Relaxed structures from a DFT study of interstitial N at the coincidence interface of B20 CoSi(001) with O-terminated α-quartz SiO2(0001)

They can include metastable forms and reference structures, such as a clean host or a free molecule. Learned potentials proposed many of the starting structures, and made any amorphous part.

A slab (Co81NO84Si116, net moment 19.7 μB), relaxed in r2SCAN with the first 53 atoms held:
282
Lattice="8.7644 0 0 -4.3822 17.5288 0 0 0 35.24" pbc="T T F"
Si 1.779 1.91 15.223
Si 1.935 6.838 15.227
Si 5.923 9.866 15.174
Si 1.665 12.05 15.224
Si -2.712 14.77 15.237
Si 5.79 0.029 15.268
Si 5.902 5.007 15.296
O 5.599 11.293 15.894
O 2.257 5.487 15.989
O 2.32 0.68 16.086
O -2.026 13.551 16.119
O 5.605 1.396 16.151
O 0.958 2.953 16.174
O -3.425 15.816 16.23
O 1.158 16.252 16.186
O 5.63 6.295 16.271
O 6.083 8.739 16.335
O 1.351 13.187 16.349
O 1.503 8 16.36
O 1.635 10.843 16.373
O 6.093 3.86 16.478
Si -2.283 12.115 17.011
Si 5.41 2.585 17.376
Si 5.689 7.503 17.513
Co 2.191 9.478 17.699
Si 1.246 11.928 17.727
Si 1.324 3.064 17.773
Si 1.353 16.142 17.834
Si -3.097 16.15 17.826
Co 2.169 0.791 17.932
Co 6.529 5.221 17.875
Co 2.159 5.287 17.875
Si 1.224 7.343 17.906
Co -2.199 9.685 18.043
Co 2.145 14.01 18.05
Co 6.538 0.801 18.093
Co -2.212 14.024 18.121
Si -0.047 0.686 18.599
Si -0.047 5.081 18.567
Si -0.059 9.455 18.641
Si 4.325 13.792 18.649
Co 3.506 2.916 18.703
Si 4.292 5.077 18.677
Si 4.324 9.534 18.676
Co -0.844 11.763 18.687
Si 4.316 0.619 18.761
Co 7.871 2.94 18.836
Co -0.959 7.318 18.767
Co 3.523 7.393 18.766
Si -0.055 13.936 18.759
Co 3.342 11.687 18.855
Co -0.933 16.084 18.909
Co 3.48 16.097 18.883
O 3.845 3.489 6.538
O -0.75 5.767 6.498
O 3.692 8.134 6.607
O -0.452 11.118 6.558
O -0.419 16.073 6.573
O 7.137 1.268 6.732
O 3.523 12.847 6.785
O 6.391 2.26 7.755
O 1.087 4.448 7.753
O 1.146 9.535 7.786
O 1.084 14.439 7.922
O 2.405 15.052 7.932
O 2.386 5.026 8.036
Si -0.185 5.533 7.991
Si 3.532 3.782 8.099
Si 3.53 8.801 8.07
O 2.453 10.098 8.081
Si -0.076 10.659 8.057
Si 3.467 13.756 8.114
Si -0.1 15.621 8.086
Si 7.647 1.362 8.268
O 4.853 14.471 8.534
O 0.296 2.001 8.616
O 4.863 9.47 8.678
O 0.427 6.814 8.755
O -1.316 9.951 8.802
O -1.334 14.915 8.844
O 2.892 2.532 8.912
O 4.756 4.418 8.935
O 7.413 4.909 8.921
O 0.467 11.815 9.043
O 0.45 16.803 9.043
O 3.001 7.64 9.068
O 7.362 0.176 9.311
O 2.984 12.824 9.345
Si 6.142 9.566 9.649
Si -2.713 14.599 9.604
Si 1.507 2.201 9.672
Si 6.115 4.527 9.794
Si 1.612 7.202 9.769
Si 1.657 12.228 10.037
Si 1.663 17.111 10.048
O 6.433 8.154 10.386
O -2.513 13.225 10.436
O 1.64 0.845 10.515
O 6.43 3.109 10.526
O 1.102 8.463 10.642
O 1.171 3.414 10.686
O -3.09 15.759 10.661
O 1.898 5.98 10.785
O 5.813 10.657 10.804
O 2.122 15.776 10.829
O 5.869 5.643 10.948
O 2.117 10.939 10.899
O 5.527 0.693 11.109
O 1.069 13.344 11.061
Si -2.837 12.091 11.52
Si -2.984 17.125 11.494
Si 1.474 4.678 11.625
Si 6.086 7.116 11.56
Si 1.506 9.65 11.633
Si 5.979 2.115 11.722
Si 1.544 14.669 11.845
O 4.734 7.598 12.312
O 4.551 12.431 12.309
O 0.129 10.049 12.372
O 4.408 17.279 12.365
O 4.733 2.749 12.516
O 0.105 4.94 12.451
O -1.694 17.083 12.464
O 2.695 4.419 12.645
O -1.657 12.008 12.644
O 0.271 15.274 12.617
O 7.238 1.893 12.719
O -1.483 7.053 12.667
O 2.619 9.185 12.7
O 2.717 14.289 12.896
Si 8.181 0.795 13.449
Si 3.839 8.402 13.372
Si -0.638 11.011 13.387
Si -0.65 16.327 13.415
Si 3.78 3.598 13.489
Si -0.537 6.01 13.468
Si 3.832 13.283 13.468
O 0.698 1.521 14.086
O 0.285 17.455 14.109
O 0.655 6.791 14.223
O 4.75 9.492 14.163
O 0.442 11.906 14.204
O 4.721 4.653 14.303
O 4.941 14.137 14.267
O -1.427 10.051 14.434
O 3.051 2.636 14.538
O 3.242 7.379 14.456
O 3.068 12.244 14.478
O -1.494 15.451 14.475
O 7.267 0.055 14.586
O 7.304 5.211 14.551
Co 1.254 2.037 20.023
Si 2.146 4.279 20.019
Si 6.479 4.252 20.011
Co 5.619 6.397 20.032
Si 2.136 8.648 20.032
Co 1.222 10.751 19.995
Co 5.624 2.052 20.08
Co 1.255 6.406 20.056
Si 6.481 8.628 20.071
Co 5.626 10.806 20.119
Si -2.287 12.99 20.099
Si 2.11 13.034 20.115
Co -3.164 15.182 20.121
Si -2.279 17.419 20.105
Si 2.131 17.41 20.123
Co 1.236 15.187 20.169
Si 3.477 2.075 20.883
Si 7.877 2.071 20.899
Co 4.372 4.197 20.942
Si -0.893 6.442 20.86
Si 3.491 6.449 20.877
Si -0.913 10.828 20.865
Si 3.488 10.824 20.916
Si 3.492 15.2 20.939
Co 0.021 4.192 20.966
Co 0.009 8.588 20.971
Co 4.384 8.583 20.978
Co 0.012 12.942 21.002
Co 4.36 12.948 21.039
Si -0.915 15.207 20.968
Co 0.01 17.355 21.037
Co 4.375 17.351 21.034
Co 2.158 0.756 22.248
Co 2.176 5.117 22.216
Co 6.563 5.119 22.185
Co -2.212 9.498 22.233
Co 2.18 9.524 22.22
Co 6.569 0.76 22.259
Si 1.306 2.882 22.296
Si 5.67 2.897 22.28
Si 1.308 7.25 22.27
Si 5.691 7.25 22.279
Si 1.293 11.634 22.319
Si 5.701 11.642 22.339
Co -2.211 13.877 22.272
Co 2.197 13.891 22.284
Si -3.089 16.018 22.346
Si 1.294 16.032 22.362
Co 7.79 2.953 23.15
Si -0.076 5.085 23.084
Si 4.31 5.07 23.091
Co -0.941 7.312 23.132
Co 3.45 7.301 23.133
Si 4.329 9.449 23.124
Si -0.089 9.472 23.105
Si -0.067 13.835 23.133
Si -0.077 0.698 23.157
Si 4.267 0.705 23.158
Co 3.436 2.936 23.163
Co -0.931 11.681 23.186
Co 3.415 11.71 23.198
Si 4.328 13.828 23.18
Co -0.956 16.114 23.193
Co 3.418 16.066 23.208
Co 5.586 2.02 24.402
Co 1.242 6.376 24.408
Co 5.63 6.371 24.418
Si 2.155 8.607 24.44
Co 1.285 10.732 24.433
Co 1.238 2.024 24.455
Si 2.115 4.24 24.49
Si 6.505 4.264 24.519
Si 6.525 8.615 24.51
Co 5.64 10.756 24.474
Co -3.15 15.147 24.492
Co 1.298 15.144 24.477
Si -2.236 12.989 24.575
Si -2.31 17.376 24.59
Si 2.102 17.39 24.556
Si 2.155 12.982 24.679
Si -0.931 15.137 25.188
Si 3.453 2.077 25.335
Si 7.885 2.091 25.29
Co -0.019 4.229 25.33
Si 3.518 6.435 25.313
Si -0.875 6.45 25.317
Co 4.401 8.537 25.342
Co 0 8.599 25.291
Co -0.025 13.036 25.327
Co 4.294 17.364 25.337
Co 4.371 4.212 25.351
Si 3.52 10.819 25.358
Si -0.779 10.867 25.448
Co 4.402 12.938 25.407
Si 3.513 15.138 25.426
Co -0.052 17.36 25.463
Co 2.245 9.435 26.546
Co 6.459 0.991 26.56
Co 2.163 5.146 26.58
Co 6.553 5.184 26.621
Si 1.313 7.334 26.612
Co -2.161 9.497 26.615
Co 2.095 0.779 26.681
Co -2.14 13.89 26.772
Si 1.219 2.939 26.871
Si 5.67 7.287 26.948
Co 1.152 11.512 26.871
Si 5.756 11.576 26.916
Co 2.203 13.782 26.936
Si 5.607 3.051 26.985
Co 0.213 15.366 27.06
Co 2.461 16.286 27.132
Co -3.916 15.859 27.307
Si -1.774 16.217 27.339
Si 8.569 0.707 27.446
N 0.818 17.17 27.399
Co 7.821 2.958 27.457
Co 3.401 3.052 27.501
Si 4.308 5.172 27.531
Co -0.824 7.341 27.499
Co 3.412 7.295 27.492
Si 4.38 9.415 27.528
Si -0.033 9.497 27.525
Co 3.498 11.541 27.506
Si 4.124 0.972 27.643
Si -0.091 5.051 27.596
Si -0.133 13.175 27.613
Si 4.525 13.543 27.642
Si 1.523 6.384 28.738
Si 1.973 10.359 28.742
Si 3.244 15.138 28.862
